Relaxed structures: I41/amd TiO2(101) on C2/m SrBi2O4(100)

4 cells of TiO2(101) on 3 of SrBi2O4(100), with [010] along [011]; the film is strained by +3.3% and −1.9% in the plane and −0.5% along its normal. The learned potential PET-MAD placed the film on the substrate, for up to three pairs of terminations. DFT then relaxed up to 6 Å on each side of the interface, with the rest of the substrate held and the rest of the film rigid, and the same atoms of each slab alone.

The interface (24 Bi, 144 O, 12 Sr and 48 Ti atoms), relaxed in r2SCAN+rVV10:
228
Lattice="4.3374 6.0357 0 -8.6748 6.0357 0 0 0 51.84" pbc="T T F"
Bi -2.168 3.102 6.81
Bi 2.169 3.102 6.81
Bi -2.168 9.137 6.81
O -4.334 3.734 7.108
O 0.003 3.734 7.108
O -4.334 9.77 7.108
O -6.504 5.21 7.154
O -2.167 5.21 7.154
O 2.171 5.21 7.154
Bi -4.338 5.894 7.236
Bi -0.001 5.894 7.236
Bi -4.338 11.93 7.236
O -2.166 2.382 8.705
O -6.504 8.418 8.705
O -2.166 8.418 8.705
O -4.337 5.843 9.249
O 0.001 5.843 9.249
O -4.337 11.879 9.249
Sr -4.336 3.428 9.869
Sr 0.001 3.428 9.869
Sr -4.336 9.464 9.869
Sr -6.505 6.593 10.39
Sr -2.167 6.593 10.39
Sr 2.17 6.593 10.39
O -2.169 4.189 11.018
O 2.169 4.189 11.018
O -2.169 10.224 11.018
O 0 1.597 11.558
O -4.337 7.633 11.558
O 0 7.633 11.558
Bi -2.169 4.112 13.033
Bi 2.169 4.112 13.033
Bi -2.169 10.148 13.033
O -4.337 4.797 13.18
O 0 4.797 13.18
O -6.506 6.28 13.186
O -2.169 6.28 13.186
O 2.169 6.28 13.186
O -4.337 10.832 13.18
Bi 0 0.891 13.472
Bi -4.337 6.927 13.472
Bi 0 6.927 13.472
Bi -4.337 3.786 16.361
Bi 0 3.786 16.361
Bi -4.337 9.822 16.361
O -2.169 4.433 16.648
O 2.169 4.433 16.648
O -2.169 10.468 16.648
O -4.337 5.916 16.654
O 0 5.916 16.654
O -4.337 11.951 16.654
Bi -6.506 6.6 16.8
Bi -2.169 6.6 16.8
Bi 2.169 6.6 16.8
O -4.337 3.08 18.275
O 0 3.08 18.275
O -4.337 9.115 18.275
O -2.16 6.525 18.812
O 2.177 6.546 18.82
O -6.522 6.558 18.808
Sr -2.191 4.131 19.449
Sr 2.202 4.08 19.393
Sr -2.192 10.184 19.421
Sr 0.01 7.235 19.941
Sr 0 1.271 20.021
Sr -4.335 7.298 19.959
O -4.408 4.915 20.533
O 0.123 4.763 20.567
O -4.391 10.914 20.602
O -6.454 8.307 21.141
O -2.18 8.409 21.142
O -2.248 2.446 21.292
O -2.187 5.521 22.228
Bi -4.317 4.769 22.53
O 0.114 6.793 22.535
Bi -0.21 4.651 22.552
O -6.51 5.52 22.579
Bi -4.199 10.829 22.622
O -0.27 0.836 22.683
O -4.293 6.925 22.913
Bi -2.071 7.532 22.969
Bi -6.409 7.626 23.071
Bi 2.045 7.624 23.17
O 1.869 5.198 23.884
O -5.13 9.669 25.227
O -1.982 5.255 25.261
O -7.436 6.673 25.345
O 0.212 8.276 25.322
Ti 2.078 4.72 25.595
O 0.54 3.447 25.781
O -4.855 4.953 25.923
O -2.641 7.953 25.939
O 2.79 6.524 26.024
Ti -0.038 1.657 26.202
Ti -3.313 6.162 26.166
Ti -1.139 9.149 26.201
O 0.494 5.802 26.589
O -1.688 2.818 26.685
Ti -0.944 4.569 26.711
O -4.942 7.289 26.653
O -2.764 10.31 26.694
Ti -6.384 6.027 26.777
Ti 1.232 7.537 26.801
Ti -4.286 9.105 26.776
O -2.499 5.602 27.643
O -5.712 10.087 27.592
O 0.807 1.16 27.686
O -0.344 8.605 27.688
O -0.656 4.365 28.72
O -6.094 5.843 28.746
O 1.504 7.368 28.737
O -3.885 8.84 28.753
Ti -5.396 9.881 29.437
Ti -2.117 5.339 29.557
Ti -7.556 6.864 29.579
Ti 0.028 8.368 29.585
O 1.841 2.594 29.733
O -3.572 4.093 29.701
O 4.008 5.619 29.685
O -1.399 7.101 29.714
O -0.474 1.958 30.177
O 1.69 4.983 30.162
O -3.715 6.461 30.177
O -1.533 9.487 30.19
Ti 0.288 3.695 30.344
Ti -5.134 5.204 30.344
Ti 2.457 6.713 30.344
Ti -2.965 8.222 30.344
O -1.232 4.731 31.093
O -6.654 6.24 31.093
O 0.937 7.749 31.093
O -4.485 9.258 31.093
O 0.555 3.5 32.253
O -4.867 5.009 32.253
O 2.723 6.518 32.253
O -2.698 8.027 32.253
Ti -0.964 4.536 32.998
Ti -6.386 6.044 32.998
Ti 1.205 7.553 32.998
Ti -4.217 9.062 32.998
O -2.391 3.269 33.174
O -0.222 6.287 33.174
O -5.644 7.796 33.174
O -3.475 10.814 33.174
O 0.729 1.12 33.673
O 2.898 4.138 33.673
O -2.524 5.646 33.673
O -0.355 8.664 33.673
Ti 1.473 2.871 33.846
Ti -3.949 4.38 33.846
Ti 3.642 5.889 33.846
Ti -1.78 7.397 33.846
O -0.047 3.907 34.594
O -5.469 5.416 34.594
O 2.122 6.925 34.594
O -3.3 8.434 34.594
O 1.74 2.675 35.755
O -3.682 4.184 35.755
O 3.908 5.693 35.755
O -1.513 7.202 35.755
Ti 0.221 3.711 36.499
Ti -5.201 5.22 36.499
Ti 2.39 6.729 36.499
Ti -3.032 8.238 36.499
O -1.206 2.445 36.676
O 0.963 5.463 36.676
O -4.459 6.971 36.676
O -2.29 9.989 36.676
O -1.339 4.822 37.174
O -6.761 6.331 37.174
O 0.83 7.84 37.174
O -4.592 9.349 37.174
Ti -2.764 3.555 37.347
Ti -0.595 6.573 37.347
Ti -6.017 8.082 37.347
Ti -3.848 11.1 37.347
O 1.138 3.082 38.095
O -4.284 4.591 38.095
O 3.307 6.1 38.095
O -2.115 7.609 38.095
O -2.497 3.36 39.256
O -0.328 6.378 39.256
O -5.75 7.886 39.256
O -3.581 10.904 39.256
Ti 1.406 2.887 40.001
Ti -4.016 4.395 40.001
Ti 3.575 5.904 40.001
Ti -1.847 7.413 40.001
O -0.021 1.62 40.177
O 2.148 4.638 40.177
O -3.274 6.147 40.177
O -1.105 9.165 40.177
O -0.158 3.997 40.628
O -5.579 5.506 40.628
O 2.011 7.015 40.628
O -3.411 8.524 40.628
Ti -1.609 2.749 40.789
Ti 0.559 5.767 40.789
Ti -4.863 7.276 40.789
Ti -2.694 10.294 40.789
O -3.066 3.733 41.603
O -0.898 6.751 41.603
O -6.319 8.26 41.603
O -4.151 11.278 41.603
O -1.219 2.482 42.688
O 0.949 5.499 42.688
O -4.472 7.008 42.688
O -2.304 10.026 42.688
Ti -2.756 3.521 43.642
Ti -0.588 6.538 43.642
Ti -6.01 8.047 43.642
Ti -3.841 11.065 43.642
O -2.041 5.287 43.668
O -7.462 6.796 43.668
O 0.128 8.305 43.668
O -5.293 9.814 43.668
Ti -0.424 1.925 44.183
Ti 1.745 4.943 44.183
Ti -3.677 6.452 44.183
Ti -1.508 9.47 44.183
O 1.112 3.112 44.422
O -4.309 4.621 44.422
O 3.281 6.13 44.422
O -2.141 7.639 44.422
O -1.761 2.828 45.041
O 0.408 5.846 45.041
O -5.014 7.355 45.041
O -2.845 10.373 45.041

The strained slab of I41/amd TiO2(101) alone (96 O and 48 Ti atoms), relaxed in r2SCAN+rVV10:
144
Lattice="4.3374 6.0357 0 -8.6748 6.0357 0 0 0 33.6" pbc="T T F"
O -1.96 5.256 6.931
O -7.381 6.766 6.931
O 0.208 8.274 6.931
O -5.213 9.783 6.931
O 0.587 3.468 7.568
O -4.836 4.976 7.567
O 2.755 6.486 7.566
O -2.667 7.994 7.566
Ti -0.036 1.631 7.775
Ti 2.132 4.649 7.775
Ti -3.289 6.157 7.775
Ti -1.121 9.175 7.775
O -1.685 2.801 8.296
Ti -0.957 4.561 8.339
O 0.484 5.819 8.296
Ti -6.378 6.07 8.338
O -4.938 7.328 8.296
Ti 1.211 7.579 8.338
Ti -4.21 9.088 8.338
O -2.768 10.346 8.296
O 0.746 1.085 9.283
O 2.916 4.105 9.283
O -2.506 5.613 9.283
O -0.338 8.63 9.283
O -0.655 4.351 10.367
O -6.076 5.861 10.367
O 1.515 7.369 10.367
O -3.908 8.879 10.367
Ti -2.104 5.333 11.18
Ti -7.526 6.842 11.179
Ti 0.065 8.351 11.179
Ti -5.357 9.86 11.179
O -3.563 4.088 11.34
O -1.394 7.106 11.34
O -6.816 8.615 11.339
O -4.647 11.633 11.341
O -0.456 1.944 11.809
O 1.712 4.962 11.809
O -3.71 6.471 11.809
O -1.541 9.489 11.809
Ti 0.301 3.685 11.971
Ti -5.121 5.194 11.971
Ti 2.47 6.703 11.971
Ti -2.952 8.212 11.971
O -1.219 4.721 12.72
O -6.641 6.23 12.72
O 0.95 7.739 12.72
O -4.472 9.248 12.72
O 0.568 3.49 13.88
O -4.854 4.999 13.88
O 2.736 6.508 13.88
O -2.686 8.017 13.88
Ti -0.951 4.526 14.625
Ti -6.373 6.035 14.625
Ti 1.218 7.543 14.625
Ti -4.204 9.052 14.625
O -2.378 3.259 14.801
O -0.209 6.277 14.801
O -5.631 7.786 14.801
O -3.462 10.804 14.801
O 0.742 1.11 15.3
O 2.911 4.128 15.3
O -2.511 5.636 15.3
O -0.342 8.654 15.3
Ti 1.486 2.861 15.473
Ti -3.936 4.37 15.473
Ti 3.655 5.879 15.473
Ti -1.767 7.388 15.473
O -0.034 3.897 16.221
O -5.456 5.406 16.221
O 2.135 6.915 16.221
O -3.287 8.424 16.221
O 1.753 2.665 17.382
O -3.669 4.174 17.382
O 3.921 5.683 17.382
O -1.5 7.192 17.382
Ti 0.234 3.701 18.126
Ti -5.188 5.21 18.126
Ti 2.402 6.719 18.126
Ti -3.019 8.228 18.126
O -1.193 2.435 18.303
O 0.976 5.453 18.303
O -4.446 6.962 18.303
O -2.277 9.979 18.303
O -1.326 4.812 18.801
O -6.748 6.321 18.801
O 0.843 7.83 18.801
O -4.579 9.339 18.801
Ti -2.751 3.545 18.974
Ti -0.582 6.563 18.974
Ti -6.004 8.072 18.974
Ti -3.835 11.09 18.974
O 1.151 3.072 19.722
O -4.271 4.581 19.722
O 3.32 6.09 19.722
O -2.102 7.599 19.722
O -2.484 3.35 20.883
O -0.315 6.368 20.883
O -5.737 7.877 20.883
O -3.569 10.894 20.883
Ti 1.419 2.877 21.628
Ti -4.003 4.386 21.628
Ti 3.588 5.894 21.628
Ti -1.834 7.403 21.628
O -0.008 1.61 21.804
O 2.161 4.628 21.804
O -3.261 6.137 21.804
O -1.092 9.155 21.804
O -0.145 3.987 22.255
O -5.566 5.496 22.255
O 2.024 7.005 22.255
O -3.398 8.514 22.255
Ti -1.597 2.74 22.416
Ti 0.572 5.757 22.416
Ti -4.85 7.266 22.416
Ti -2.681 10.284 22.416
O -3.053 3.723 23.23
O -0.885 6.741 23.23
O -6.307 8.25 23.23
O -4.138 11.268 23.23
O -1.206 2.472 24.315
O 0.962 5.489 24.315
O -4.46 6.998 24.315
O -2.291 10.016 24.315
Ti -2.744 3.511 25.269
O -2.028 5.277 25.295
Ti -0.575 6.528 25.269
O -7.449 6.786 25.295
Ti -5.997 8.037 25.269
O 0.141 8.295 25.295
O -5.281 9.804 25.295
Ti -3.828 11.055 25.269
Ti -0.411 1.915 25.811
Ti 1.757 4.933 25.811
Ti -3.664 6.442 25.811
Ti -1.496 9.46 25.811
O 1.125 3.102 26.049
O -4.296 4.611 26.049
O 3.294 6.12 26.049
O -2.128 7.629 26.049
O -1.748 2.818 26.668
O 0.421 5.836 26.668
O -5.001 7.345 26.668
O -2.832 10.363 26.668
